Relaxed structures from a DFT study of the Si-terminated fluorite CoSi2(111) / 8.2 F atoms per nm² / Si-terminated fluorite CoSi2(111) junction

They can include metastable forms and reference structures, such as a clean host or a free molecule. Learned potentials proposed many of the starting structures, and made any amorphous part.

The stack (Co42F5Si84), relaxed in r2SCAN under constraints:
131
Lattice="6.5102 0 0 -3.2551 9.3966 0 0 0 40" pbc="T T F"
Si 2.17 0 6.5
Si 5.425 1.879 6.5
Si 2.17 3.759 6.5
Si -1.085 5.638 6.5
Si 2.17 7.517 6.5
Co 0 0 7.267
Co 3.255 1.879 7.267
Co 0 3.759 7.267
Co 3.255 5.638 7.267
Co 0 7.517 7.267
Si 4.34 0 8.034
Si 1.085 1.879 8.034
Si 4.34 3.759 8.034
Si 1.085 5.638 8.034
Si -2.17 7.517 8.034
Si 0 0 9.569
Si 3.255 1.879 9.569
Si 0 3.759 9.569
Si 3.255 5.638 9.569
Si 0 7.517 9.569
Co 4.34 0 10.336
Co 1.085 1.879 10.336
Co 4.34 3.759 10.336
Co 1.085 5.638 10.336
Co -2.17 7.517 10.336
Si 2.17 0 11.103
Si 5.425 1.879 11.103
Si 2.17 3.759 11.103
Si -1.085 5.638 11.103
Si 2.17 7.517 11.103
Si 4.314 0.011 12.639
Si 1.067 1.881 12.628
Si 4.343 3.747 12.632
Si 1.102 5.66 12.637
Si -2.159 7.524 12.64
Co 2.143 0.019 13.432
Co 5.419 1.864 13.431
Co 2.163 3.752 13.383
Co -1.069 5.631 13.391
Co 2.182 7.561 13.422
Si 3.263 5.648 14.085
Si -0.001 7.526 14.13
Si 0 0.009 14.246
Si 3.243 1.881 14.189
Si -0.006 3.755 14.178
Si 2.135 3.731 15.605
Si 2.154 0.027 15.713
Si 5.425 1.862 15.653
Si -1.068 5.612 15.666
Si 2.175 7.55 15.715
Co 3.237 5.614 16.322
Co -0.006 7.529 16.406
Co 3.235 1.885 16.545
Co 0.012 3.713 16.528
Co 0.011 0.024 16.777
Si -2.143 7.503 16.988
Si 4.33 3.833 17.106
Si 1.058 5.679 17.081
Si 1.023 9.349 17.205
Si 1.141 1.865 17.251
Co 5.297 1.959 17.961
Co 2.163 3.85 17.984
F -1.694 5.365 18.904
F 2.83 6.861 18.937
Si 0.007 0.55 19.213
Si 3.465 2.38 19.221
Si 0.271 3.189 19.257
Si 3.214 5.309 19.365
F 0.727 8.705 19.524
F -1.475 7.663 19.64
F 0.594 6.178 19.734
Si 1.227 1.751 20.953
Si 1.12 9.276 21.02
Si 4.461 3.68 21.12
Si -2.089 7.44 21.126
Si 1.118 5.554 21.151
Co 3.347 1.805 21.531
Co -3.223 9.336 21.521
Co 0.1 3.632 21.587
Co 3.311 5.515 21.628
Co 0.059 7.434 21.942
Si 5.507 1.781 22.442
Si 2.261 7.443 22.429
Si -1.036 9.351 22.427
Si 2.242 3.636 22.471
Si -1.021 5.515 22.475
Si 3.336 1.787 23.935
Si -3.185 9.311 23.925
Si 0.08 3.659 23.959
Si 3.327 5.55 23.984
Si 0.075 7.433 24.111
Co 5.499 1.785 24.711
Co 2.248 3.656 24.728
Co -1.009 5.529 24.739
Co 2.263 7.441 24.723
Co -1.023 9.331 24.708
Si 1.148 1.793 25.502
Si 4.411 3.653 25.503
Si 1.176 5.541 25.504
Si -2.088 7.433 25.506
Si 1.161 9.319 25.504
Si 5.501 1.786 27.034
Si 2.246 3.665 27.034
Si -1.009 5.545 27.034
Si 2.246 7.424 27.034
Si -1.009 9.303 27.034
Co 1.161 1.786 27.801
Co 4.416 3.665 27.801
Co 1.161 5.545 27.801
Co -2.094 7.424 27.801
Co 1.161 9.303 27.801
Si 3.331 1.786 28.569
Si 0.076 3.665 28.569
Si 3.331 5.545 28.569
Si 0.076 7.424 28.569
Si -3.179 9.303 28.569
Si 1.161 1.786 30.103
Si 4.416 3.665 30.103
Si 1.161 5.545 30.103
Si -2.094 7.424 30.103
Si 1.161 9.303 30.103
Co 3.331 1.786 30.87
Co 0.076 3.665 30.87
Co 3.331 5.545 30.87
Co 0.076 7.424 30.87
Co -3.179 9.303 30.87
Si 5.501 1.786 31.638
Si 2.246 3.665 31.638
Si -1.009 5.545 31.638
Si 2.246 7.424 31.638
Si -1.009 9.303 31.638

The stack (Co43F5Si86), relaxed in r2SCAN under constraints:
134
Lattice="6.5102 0 0 -3.2551 9.3966 0 0 0 40" pbc="T T F"
Si 2.17 0 6.5
Si 5.425 1.879 6.5
Si 2.17 3.759 6.5
Si -1.085 5.638 6.5
Si 2.17 7.517 6.5
Co 0 0 7.267
Co 3.255 1.879 7.267
Co 0 3.759 7.267
Co 3.255 5.638 7.267
Co 0 7.517 7.267
Si 4.34 0 8.034
Si 1.085 1.879 8.034
Si 4.34 3.759 8.034
Si 1.085 5.638 8.034
Si -2.17 7.517 8.034
Si 0 0 9.569
Si 3.255 1.879 9.569
Si 0 3.759 9.569
Si 3.255 5.638 9.569
Si 0 7.517 9.569
Co 4.34 0 10.336
Co 1.085 1.879 10.336
Co 4.34 3.759 10.336
Co 1.085 5.638 10.336
Co -2.17 7.517 10.336
Si 2.17 0 11.103
Si 5.425 1.879 11.103
Si 2.17 3.759 11.103
Si -1.085 5.638 11.103
Si 2.17 7.517 11.103
Si 1.091 1.891 12.637
Si 4.352 3.762 12.649
Si 1.078 5.652 12.643
Si -2.184 7.521 12.639
Si 1.083 9.389 12.64
Co 2.157 0.001 13.39
Co 5.436 1.866 13.398
Co 2.176 3.778 13.395
Co -1.097 5.656 13.414
Co 2.166 7.519 13.433
Si 3.261 1.886 14.133
Si -0.002 3.766 14.135
Si 3.251 5.645 14.207
Si -0.009 7.525 14.169
Si 3.246 9.389 14.199
Si -1.131 9.379 15.621
Si 5.453 1.865 15.679
Si 2.172 3.751 15.671
Si -1.112 5.661 15.702
Si 2.175 7.519 15.716
Co 3.245 1.862 16.401
Co 0.002 3.767 16.411
Co -0.015 7.545 16.514
Co 3.235 5.617 16.589
Co -3.244 9.37 16.603
Si 4.363 3.72 17.01
Si 4.351 0.075 17.097
Si 1.062 5.632 17.106
Si 1.106 1.957 17.167
Si -2.149 7.437 17.3
Co 2.186 0.058 18.006
Si 0.262 7.733 18.764
Si 2.929 9.127 18.919
Si 3.031 5.98 18.985
F 6.024 1.224 19.532
F 3.579 2.805 19.507
F -0.6 4.917 19.459
F 1.264 3.401 19.564
Co -1.969 7.667 19.592
Si 2.652 3.952 20.187
Co 1.874 7.539 20.212
Si 2.475 0.063 20.311
Si -0.51 6.181 20.462
F 5.415 3.065 20.969
Si 1.443 9.381 21.832
Si 1.474 5.915 21.911
Si -1.921 7.7 21.891
Si 1.469 2.057 22.122
Si 4.717 3.998 22.14
Co 2.55 3.954 22.459
Co 2.523 0.218 22.572
Co 5.811 1.974 22.648
Co -0.727 5.818 22.662
Co 2.53 7.681 22.757
Si 3.638 2.059 23.439
Si 0.393 3.968 23.449
Si 0.347 0.151 23.46
Si 3.605 5.851 23.477
Si 0.333 7.719 23.465
Si 2.526 0.187 24.947
Si 2.542 3.946 24.918
Si 5.799 2.047 24.951
Si -0.728 5.837 24.992
Si 2.517 7.705 25.013
Co 0.37 0.188 25.736
Co 3.617 2.071 25.704
Co 0.377 3.94 25.707
Co 3.606 5.806 25.74
Co 0.344 7.719 25.746
Si 4.7 0.198 26.495
Si 1.457 2.067 26.492
Si 4.715 3.936 26.492
Si 1.433 5.826 26.498
Si -1.824 7.695 26.501
Si 0.359 0.192 28.032
Si 3.614 2.071 28.032
Si 0.359 3.951 28.032
Si 3.614 5.83 28.032
Si 0.359 7.709 28.032
Co 4.699 0.192 28.799
Co 1.444 2.071 28.799
Co 4.699 3.951 28.799
Co 1.444 5.83 28.799
Co -1.811 7.709 28.799
Si 2.529 0.192 29.566
Si 5.784 2.071 29.566
Si 2.529 3.951 29.566
Si -0.726 5.83 29.566
Si 2.529 7.709 29.566
Si 4.699 0.192 31.101
Si 1.444 2.071 31.101
Si 4.699 3.951 31.101
Si 1.444 5.83 31.101
Si -1.811 7.709 31.101
Co 2.529 0.192 31.868
Co 5.784 2.071 31.868
Co 2.529 3.951 31.868
Co -0.726 5.83 31.868
Co 2.529 7.709 31.868
Si 0.359 0.192 32.635
Si 3.614 2.071 32.635
Si 0.359 3.951 32.635
Si 3.614 5.83 32.635
Si 0.359 7.709 32.635

The stack (Co41F5Si82), relaxed in r2SCAN under constraints:
128
Lattice="6.5102 0 0 -3.2551 9.3966 0 0 0 40" pbc="T T F"
Si 2.17 0 6.5
Si 5.425 1.879 6.5
Si 2.17 3.759 6.5
Si -1.085 5.638 6.5
Si 2.17 7.517 6.5
Co 0 0 7.267
Co 3.255 1.879 7.267
Co 0 3.759 7.267
Co 3.255 5.638 7.267
Co 0 7.517 7.267
Si 4.34 0 8.034
Si 1.085 1.879 8.034
Si 4.34 3.759 8.034
Si 1.085 5.638 8.034
Si -2.17 7.517 8.034
Si 0 0 9.569
Si 3.255 1.879 9.569
Si 0 3.759 9.569
Si 3.255 5.638 9.569
Si 0 7.517 9.569
Co 4.34 0 10.336
Co 1.085 1.879 10.336
Co 4.34 3.759 10.336
Co 1.085 5.638 10.336
Co -2.17 7.517 10.336
Si 2.17 0 11.103
Si 5.425 1.879 11.103
Si 2.17 3.759 11.103
Si -1.085 5.638 11.103
Si 2.17 7.517 11.103
Si 4.32 0.02 12.618
Si 1.084 1.856 12.639
Si 4.352 3.762 12.634
Si 1.088 5.653 12.621
Si -2.171 7.537 12.628
Co 5.42 1.873 13.433
Co 2.161 3.746 13.381
Co -1.065 5.663 13.409
Co 2.164 7.564 13.404
Co -1.077 9.378 13.476
Si 3.253 5.639 14.073
Si 0.02 0.04 14.229
Si 3.256 1.877 14.198
Si -0.007 3.75 14.166
Si -0.004 7.517 14.234
Si 2.168 3.7 15.605
Si -1.132 5.625 15.638
Si 2.209 7.575 15.618
Si 2.161 0.019 15.748
Si 5.388 1.859 15.684
Co 3.201 5.645 16.323
Co 0.01 3.856 16.514
Co 3.24 1.884 16.58
Co 0.016 0.011 16.651
Si 4.307 3.863 17.142
Si 1.146 5.682 17.12
Si -2.308 7.47 17.121
Si 1.116 1.939 17.185
F 0.367 6.934 17.76
Co 5.473 2.053 18.03
Co 2.141 3.823 18.025
F -1.97 7.199 18.66
Si 6.341 0.172 18.876
Si 3.429 2.163 18.948
Si 0.165 3.668 19.035
F -0.355 8.969 19.093
F -0.813 5.252 19.202
F 2.11 7.016 19.257
Si 5.513 1.911 20.441
Si 2.305 3.841 20.449
Si -0.903 9.315 20.6
Si 2.24 7.415 20.814
Si -0.943 5.583 20.937
Co -3.145 9.38 21.048
Co 3.351 1.867 21.182
Co 0.165 3.639 21.332
Co 3.399 5.56 21.506
Co 0.121 7.469 21.612
Si 4.479 0.028 22.008
Si 1.229 1.797 22.04
Si -2.092 7.531 21.987
Si 4.483 3.646 22.087
Si 1.226 5.518 22.123
Si -3.132 9.337 23.508
Si 3.377 1.803 23.562
Si 0.132 3.658 23.643
Si 3.372 5.527 23.725
Si 0.149 7.41 23.793
Co 1.218 1.765 24.343
Co -2.055 7.454 24.304
Co 1.227 9.324 24.316
Co 4.471 3.65 24.377
Co 1.21 5.532 24.412
Si 5.567 1.783 25.133
Si -0.949 9.316 25.14
Si 2.296 3.634 25.151
Si -0.978 5.546 25.154
Si 2.31 7.445 25.151
Si 1.215 1.789 26.672
Si 4.47 3.668 26.672
Si 1.215 5.548 26.672
Si -2.041 7.427 26.672
Si 1.215 9.306 26.672
Co 5.555 1.789 27.44
Co 2.3 3.668 27.44
Co -0.956 5.548 27.44
Co 2.3 7.427 27.44
Co -0.956 9.306 27.44
Si 3.385 1.789 28.207
Si 0.13 3.668 28.207
Si 3.385 5.548 28.207
Si 0.13 7.427 28.207
Si -3.126 9.306 28.207
Si 5.555 1.789 29.741
Si 2.3 3.668 29.741
Si -0.956 5.548 29.741
Si 2.3 7.427 29.741
Si -0.956 9.306 29.741
Co 3.385 1.789 30.509
Co 0.13 3.668 30.509
Co 3.385 5.548 30.509
Co 0.13 7.427 30.509
Co -3.126 9.306 30.509
Si 1.215 1.789 31.276
Si 4.47 3.668 31.276
Si 1.215 5.548 31.276
Si -2.041 7.427 31.276
Si 1.215 9.306 31.276

The stack (Co43F5Si86), relaxed in r2SCAN under constraints:
134
Lattice="6.5102 0 0 -3.2551 9.3966 0 0 0 40" pbc="T T F"
Si 2.17 0 6.5
Si 5.425 1.879 6.5
Si 2.17 3.759 6.5
Si -1.085 5.638 6.5
Si 2.17 7.517 6.5
Co 0 0 7.267
Co 3.255 1.879 7.267
Co 0 3.759 7.267
Co 3.255 5.638 7.267
Co 0 7.517 7.267
Si 4.34 0 8.034
Si 1.085 1.879 8.034
Si 4.34 3.759 8.034
Si 1.085 5.638 8.034
Si -2.17 7.517 8.034
Si 0 0 9.569
Si 3.255 1.879 9.569
Si 0 3.759 9.569
Si 3.255 5.638 9.569
Si 0 7.517 9.569
Co 4.34 0 10.336
Co 1.085 1.879 10.336
Co 4.34 3.759 10.336
Co 1.085 5.638 10.336
Co -2.17 7.517 10.336
Si 2.17 0 11.103
Si 5.425 1.879 11.103
Si 2.17 3.759 11.103
Si -1.085 5.638 11.103
Si 2.17 7.517 11.103
Si 1.093 1.896 12.635
Si 4.348 3.769 12.641
Si 1.064 5.656 12.642
Si -2.196 7.514 12.639
Si 1.084 9.385 12.637
Co 5.437 1.872 13.392
Co 2.175 3.793 13.407
Co -1.116 5.657 13.437
Co 2.161 7.513 13.448
Co -1.101 9.388 13.374
Si 3.259 1.889 14.088
Si -0.005 3.769 14.111
Si 3.244 5.643 14.245
Si -0.017 7.517 14.183
Si 3.239 9.392 14.184
Si -1.143 9.367 15.591
Si 5.416 1.896 15.678
Si 2.202 3.763 15.704
Si -1.14 5.654 15.739
Si 2.164 7.517 15.725
Co 3.217 1.814 16.325
Co 0 3.79 16.358
Co -0.028 7.558 16.539
Co 3.254 9.39 16.579
Co 3.217 5.632 16.672
Si 4.351 0.06 17.088
Si 1.087 1.981 17.079
Si 1.034 5.621 17.113
Si 4.347 3.67 17.15
Si -2.164 7.46 17.264
Co 2.145 0.075 17.931
F 4.522 3.236 18.702
Si 0.268 7.527 18.816
Si 3.099 9.12 18.825
Si 2.921 6.253 19.039
F 2.085 3.404 19.35
F 2.933 1.101 19.64
Co -1.854 7.665 19.613
F -0.244 4.729 19.663
Co 1.873 8.008 20.291
F 0.564 1.909 20.54
Si 2.671 4.396 20.456
Si -1.186 5.753 20.497
Si -0.353 9.125 20.56
Si 1.257 6.09 21.924
Si -2.083 7.791 21.935
Si 4.63 0.19 22.109
Si 1.143 2.091 22.051
Si 4.472 3.966 22.093
Co 2.227 4.044 22.596
Co 2.36 0.237 22.702
Co -0.906 5.888 22.69
Co 5.496 2.135 22.911
Co 2.394 7.761 22.853
Si 0.211 0.269 23.544
Si 3.322 2.15 23.495
Si 0.147 4.007 23.518
Si 3.422 5.858 23.528
Si 0.163 7.761 23.558
Si 2.311 4.012 25.001
Si -0.927 5.89 25.043
Si 2.331 0.243 25.053
Si 5.594 2.126 25.133
Si 2.336 7.76 25.097
Co 0.169 0.245 25.84
Co 3.401 2.139 25.795
Co 0.164 4.015 25.816
Co 3.415 5.859 25.817
Co 0.15 7.761 25.836
Si 4.487 0.251 26.587
Si 1.244 2.135 26.587
Si 4.502 4.001 26.592
Si 1.246 5.885 26.583
Si -2.019 7.746 26.586
Si 0.151 0.251 28.125
Si 3.406 2.131 28.125
Si 0.151 4.01 28.125
Si 3.406 5.889 28.125
Si 0.151 7.769 28.125
Co 4.491 0.251 28.892
Co 1.236 2.131 28.892
Co 4.491 4.01 28.892
Co 1.236 5.889 28.892
Co -2.019 7.769 28.892
Si 2.321 0.251 29.659
Si 5.576 2.131 29.659
Si 2.321 4.01 29.659
Si -0.934 5.889 29.659
Si 2.321 7.769 29.659
Si 4.491 0.251 31.194
Si 1.236 2.131 31.194
Si 4.491 4.01 31.194
Si 1.236 5.889 31.194
Si -2.019 7.769 31.194
Co 2.321 0.251 31.961
Co 5.576 2.131 31.961
Co 2.321 4.01 31.961
Co -0.934 5.889 31.961
Co 2.321 7.769 31.961
Si 0.151 0.251 32.728
Si 3.406 2.131 32.728
Si 0.151 4.01 32.728
Si 3.406 5.889 32.728
Si 0.151 7.769 32.728

The stack (Co43F5Si86), relaxed in r2SCAN under constraints:
134
Lattice="6.5102 0 0 -3.2551 9.3966 0 0 0 40" pbc="T T F"
Si 2.17 0 6.5
Si 5.425 1.879 6.5
Si 2.17 3.759 6.5
Si -1.085 5.638 6.5
Si 2.17 7.517 6.5
Co 0 0 7.267
Co 3.255 1.879 7.267
Co 0 3.759 7.267
Co 3.255 5.638 7.267
Co 0 7.517 7.267
Si 4.34 0 8.034
Si 1.085 1.879 8.034
Si 4.34 3.759 8.034
Si 1.085 5.638 8.034
Si -2.17 7.517 8.034
Si 0 0 9.569
Si 3.255 1.879 9.569
Si 0 3.759 9.569
Si 3.255 5.638 9.569
Si 0 7.517 9.569
Co 4.34 0 10.336
Co 1.085 1.879 10.336
Co 4.34 3.759 10.336
Co 1.085 5.638 10.336
Co -2.17 7.517 10.336
Si 2.17 0 11.103
Si 5.425 1.879 11.103
Si 2.17 3.759 11.103
Si -1.085 5.638 11.103
Si 2.17 7.517 11.103
Si 1.097 1.893 12.635
Si 4.354 3.77 12.643
Si 1.075 5.653 12.643
Si -2.181 7.513 12.634
Si 1.087 9.389 12.635
Co 5.439 1.872 13.396
Co 2.18 3.789 13.404
Co -1.096 5.654 13.439
Co 2.169 7.522 13.435
Co -1.094 9.388 13.385
Si 3.263 1.888 14.098
Si -0.003 3.756 14.137
Si 6.507 0.005 14.181
Si 3.254 5.65 14.22
Si -0.001 7.519 14.184
Si -1.125 9.343 15.607
Si 5.429 1.878 15.682
Si 2.198 3.764 15.674
Si -1.119 5.664 15.722
Si 2.195 7.57 15.7
Co 3.235 1.822 16.338
Co -0.008 3.731 16.391
Co 3.231 5.642 16.632
Co 0.007 7.545 16.562
Co -3.243 9.384 16.58
Si 1.138 1.888 17.035
Si 1.102 5.718 17.028
Si 4.3 3.674 17.11
Si 4.353 0.073 17.156
Si -2.138 7.476 17.267
Co 2.177 0.061 18.014
F 0.516 4.643 18.14
F 4.466 3.372 18.684
Si 0.248 7.689 18.918
Si 3.037 9.32 18.904
Si 2.99 6.167 18.97
F -0.362 1.412 19.548
Co -1.964 7.689 19.577
F 2.039 3.176 19.659
F -0.426 4.614 20.117
Si 2.433 0.157 20.305
Co 1.998 7.809 20.282
Si 2.502 4.469 20.509
Si -1.236 5.92 20.592
Si 4.395 0.389 21.877
Si -2.291 7.998 21.853
Si 1.065 6.236 21.973
Si 0.948 2.362 22.177
Si 4.265 4.186 22.171
Co 2.132 0.507 22.532
Co 2.041 4.26 22.685
Co 5.329 2.314 22.79
Co -1.139 6.115 22.76
Co 2.163 7.999 22.785
Si -0.017 0.455 23.513
Si 3.164 2.343 23.512
Si -0.075 4.24 23.55
Si -0.055 8.028 23.5
Si 3.199 6.111 23.558
Si 2.12 0.47 24.978
Si 2.103 4.239 25.044
Si 5.368 2.345 25.064
Si -1.147 6.128 25.075
Si 2.114 7.992 25.053
Co -0.033 0.472 25.803
Co 3.181 2.345 25.794
Co -0.066 4.235 25.821
Co 3.19 6.109 25.829
Co -0.065 8.015 25.799
Si 4.292 0.48 26.571
Si 1.024 2.356 26.571
Si 4.271 4.224 26.575
Si 1.014 6.126 26.57
Si -2.23 7.99 26.576
Si -0.061 0.479 28.111
Si 3.194 2.358 28.111
Si -0.061 4.238 28.111
Si 3.194 6.117 28.111
Si -0.061 7.996 28.111
Co 4.279 0.479 28.878
Co 1.024 2.359 28.878
Co 4.279 4.238 28.878
Co 1.024 6.117 28.878
Co -2.231 7.996 28.878
Si 2.109 0.479 29.645
Si 5.364 2.358 29.645
Si 2.109 4.238 29.645
Si -1.146 6.117 29.645
Si 2.109 7.996 29.645
Si 4.279 0.479 31.18
Si 1.024 2.358 31.18
Si 4.279 4.238 31.18
Si 1.024 6.117 31.18
Si -2.231 7.996 31.18
Co 2.109 0.479 31.947
Co 5.364 2.359 31.947
Co 2.109 4.238 31.947
Co -1.146 6.117 31.947
Co 2.109 7.996 31.947
Si -0.061 0.479 32.714
Si 3.194 2.358 32.714
Si -0.061 4.238 32.714
Si 3.194 6.117 32.714
Si -0.061 7.996 32.714

One of the parted halves (Co22F2Si42), relaxed in r2SCAN with the first 30 atoms held:
66
Lattice="6.5102 0 0 -3.2551 9.3966 0 0 0 40" pbc="T T F"
Si 2.17 0 6.5
Si 5.425 1.879 6.5
Si 2.17 3.759 6.5
Si -1.085 5.638 6.5
Si 2.17 7.517 6.5
Co 0 0 7.267
Co 3.255 1.879 7.267
Co 0 3.759 7.267
Co 3.255 5.638 7.267
Co 0 7.517 7.267
Si 4.34 0 8.034
Si 1.085 1.879 8.034
Si 4.34 3.759 8.034
Si 1.085 5.638 8.034
Si -2.17 7.517 8.034
Si 0 0 9.569
Si 3.255 1.879 9.569
Si 0 3.759 9.569
Si 3.255 5.638 9.569
Si 0 7.517 9.569
Co 4.34 0 10.336
Co 1.085 1.879 10.336
Co 4.34 3.759 10.336
Co 1.085 5.638 10.336
Co -2.17 7.517 10.336
Si 2.17 0 11.103
Si 5.425 1.879 11.103
Si 2.17 3.759 11.103
Si -1.085 5.638 11.103
Si 2.17 7.517 11.103
Si 4.343 0 12.642
Si 1.088 1.883 12.634
Si 4.34 3.765 12.64
Si 1.085 5.652 12.641
Si -2.162 7.521 12.651
Co 2.174 0.004 13.407
Co 5.43 1.882 13.394
Co 2.17 3.768 13.397
Co -1.082 5.642 13.416
Co 2.176 7.525 13.41
Si 3.247 1.874 14.174
Si -0.006 3.772 14.171
Si 3.264 5.656 14.176
Si 0.006 7.525 14.172
Si -3.241 9.393 14.18
Si 5.385 1.922 15.606
Si 2.125 3.725 15.608
Si -1.08 5.665 15.721
Si 2.203 7.534 15.717
Si -1.082 9.391 15.713
Co -0.016 0.047 16.467
Co 3.242 1.889 16.517
Co -0.023 3.762 16.529
Co 3.231 5.621 16.457
Co 0.006 7.524 16.458
Si 4.337 3.846 17.141
Si 1.085 5.741 17.247
Si -2.173 7.534 17.199
Si 1.074 9.331 17.201
Si 1.124 1.766 17.289
Co 5.401 1.89 17.907
Co 2.101 3.774 17.895
Si 0.122 3.488 18.837
F -2.264 7.519 18.805
Si 3.52 2.42 18.942
F -0.328 4.296 20.133

One of the parted halves (Co20F3Si42), relaxed in r2SCAN with the first 30 atoms held:
65
Lattice="6.5102 0 0 -3.2551 9.3966 0 0 0 40" pbc="T T F"
Si 1.104 1.873 26.74
Si 4.359 3.752 26.74
Si 1.104 5.632 26.74
Si -2.151 7.511 26.74
Si 1.104 9.39 26.74
Co 5.444 1.873 27.507
Co 2.189 3.752 27.507
Co -1.066 5.632 27.507
Co 2.189 7.511 27.507
Co -1.066 9.39 27.507
Si 3.274 1.873 28.275
Si 0.019 3.752 28.275
Si 3.274 5.632 28.275
Si 0.019 7.511 28.275
Si -3.236 9.39 28.275
Si 5.444 1.873 29.809
Si 2.189 3.752 29.809
Si -1.066 5.632 29.809
Si 2.189 7.511 29.809
Si -1.066 9.39 29.809
Co 3.274 1.873 30.576
Co 0.019 3.752 30.576
Co 3.274 5.632 30.576
Co 0.019 7.511 30.576
Co -3.236 9.39 30.576
Si 1.104 1.873 31.344
Si 4.359 3.752 31.344
Si 1.104 5.632 31.344
Si -2.151 7.511 31.344
Si 1.104 9.39 31.344
F 3.292 5.521 17.917
F 2.253 9.085 18.049
F 1.44 0.024 18.107
Si -2.999 8.791 18.992
Si 3.691 6.394 19.192
Si 5.443 1.893 20.715
Si -1.024 5.649 20.667
Si 2.26 0.015 20.824
Si 2.177 3.712 20.757
Si 2.103 7.486 20.788
Co -3.201 9.38 21.2
Co 3.247 5.624 21.313
Co 3.301 1.88 21.396
Co 0.012 3.764 21.357
Co 0.019 7.521 21.454
Si 1.098 1.875 22.137
Si 4.361 3.785 22.147
Si 4.411 0.02 22.162
Si 1.105 5.609 22.181
Si -2.158 7.495 22.166
Si -3.225 9.39 23.637
Si 3.281 1.875 23.683
Si 0.015 3.748 23.668
Si 3.271 5.625 23.67
Si 0.022 7.511 23.719
Co 1.103 1.86 24.43
Co 4.361 3.757 24.443
Co 1.1 5.622 24.45
Co -2.165 7.513 24.437
Co 1.126 9.39 24.442
Si 5.449 1.879 25.199
Si 2.185 3.74 25.195
Si -1.071 5.634 25.208
Si 2.187 7.503 25.205
Si -1.058 9.387 25.195

One of the parted halves (Co22F3Si44), relaxed in r2SCAN with the first 30 atoms held:
69
Lattice="6.5102 0 0 -3.2551 9.3966 0 0 0 40" pbc="T T F"
Si 2.17 0 6.5
Si 5.425 1.879 6.5
Si 2.17 3.759 6.5
Si -1.085 5.638 6.5
Si 2.17 7.517 6.5
Co 0 0 7.267
Co 3.255 1.879 7.267
Co 0 3.759 7.267
Co 3.255 5.638 7.267
Co 0 7.517 7.267
Si 4.34 0 8.034
Si 1.085 1.879 8.034
Si 4.34 3.759 8.034
Si 1.085 5.638 8.034
Si -2.17 7.517 8.034
Si 0 0 9.569
Si 3.255 1.879 9.569
Si 0 3.759 9.569
Si 3.255 5.638 9.569
Si 0 7.517 9.569
Co 4.34 0 10.336
Co 1.085 1.879 10.336
Co 4.34 3.759 10.336
Co 1.085 5.638 10.336
Co -2.17 7.517 10.336
Si 2.17 0 11.103
Si 5.425 1.879 11.103
Si 2.17 3.759 11.103
Si -1.085 5.638 11.103
Si 2.17 7.517 11.103
Si 1.099 1.885 12.636
Si 4.327 3.767 12.636
Si 1.062 5.651 12.642
Si -2.171 7.507 12.641
Si 1.097 9.381 12.641
Co 5.438 1.887 13.37
Co 2.155 3.785 13.413
Co -1.105 5.63 13.443
Co 2.171 7.502 13.431
Co -1.078 9.386 13.388
Si 3.26 1.882 14.109
Si 3.256 9.39 14.146
Si -0.014 3.768 14.197
Si 3.255 5.658 14.225
Si -0.003 7.505 14.187
Si 5.423 1.887 15.593
Si 2.187 3.817 15.625
Si -1.075 9.369 15.641
Si -1.12 5.63 15.735
Si 2.182 7.523 15.727
Co 3.305 1.937 16.406
Co 6.484 0.034 16.456
Co -0.031 7.505 16.505
Co -0.006 3.719 16.594
Co 3.257 5.686 16.69
Si 1.16 1.812 16.984
Si 4.368 3.743 17.227
Si 0.998 5.68 17.16
Si 1.012 9.326 17.183
Si -2.162 7.604 17.275
Co 2.167 3.767 17.946
Co 5.362 1.763 17.992
Si 2.951 1.725 18.735
Si 0.651 0.275 18.793
Si 0.283 3.204 18.983
Si 3.074 5.515 18.959
F 2.189 6.523 19.823
F 4.384 5.397 19.861
F -0.029 3.775 20.43

One of the parted halves (Co20F2Si40), relaxed in r2SCAN with the first 30 atoms held:
62
Lattice="6.5102 0 0 -3.2551 9.3966 0 0 0 40" pbc="T T F"
Si 1.104 1.873 26.74
Si 4.359 3.752 26.74
Si 1.104 5.632 26.74
Si -2.151 7.511 26.74
Si 1.104 9.39 26.74
Co 5.444 1.873 27.507
Co 2.189 3.752 27.507
Co -1.066 5.632 27.507
Co 2.189 7.511 27.507
Co -1.066 9.39 27.507
Si 3.274 1.873 28.275
Si 0.019 3.752 28.275
Si 3.274 5.632 28.275
Si 0.019 7.511 28.275
Si -3.236 9.39 28.275
Si 5.444 1.873 29.809
Si 2.189 3.752 29.809
Si -1.066 5.632 29.809
Si 2.189 7.511 29.809
Si -1.066 9.39 29.809
Co 3.274 1.873 30.576
Co 0.019 3.752 30.576
Co 3.274 5.632 30.576
Co 0.019 7.511 30.576
Co -3.236 9.39 30.576
Si 1.104 1.873 31.344
Si 4.359 3.752 31.344
Si 1.104 5.632 31.344
Si -2.151 7.511 31.344
Si 1.104 9.39 31.344
F 5.472 1.911 19.123
F -1.036 5.604 19.123
Si 5.464 1.876 20.726
Si -1.046 5.633 20.727
Si 2.185 3.756 20.845
Si 2.197 7.518 20.824
Si -1.057 9.389 20.824
Co 3.279 1.874 21.454
Co 0.039 3.756 21.514
Co 3.278 5.639 21.453
Co 0.034 7.525 21.46
Co -3.22 9.385 21.456
Si 4.38 0.014 22.131
Si 1.104 1.863 22.138
Si 4.375 3.757 22.086
Si 1.104 5.651 22.137
Si -2.131 7.499 22.131
Si 3.28 1.871 23.719
Si 3.279 5.634 23.719
Si 0.019 7.51 23.726
Si -3.236 9.392 23.723
Si 0.02 3.752 23.754
Co 1.107 1.87 24.441
Co 4.355 3.753 24.42
Co 1.106 5.635 24.441
Co -2.15 7.508 24.438
Co 1.106 9.394 24.438
Si 5.444 1.875 25.21
Si 2.192 3.753 25.196
Si -1.067 5.631 25.211
Si 2.191 7.514 25.197
Si -1.064 9.388 25.197
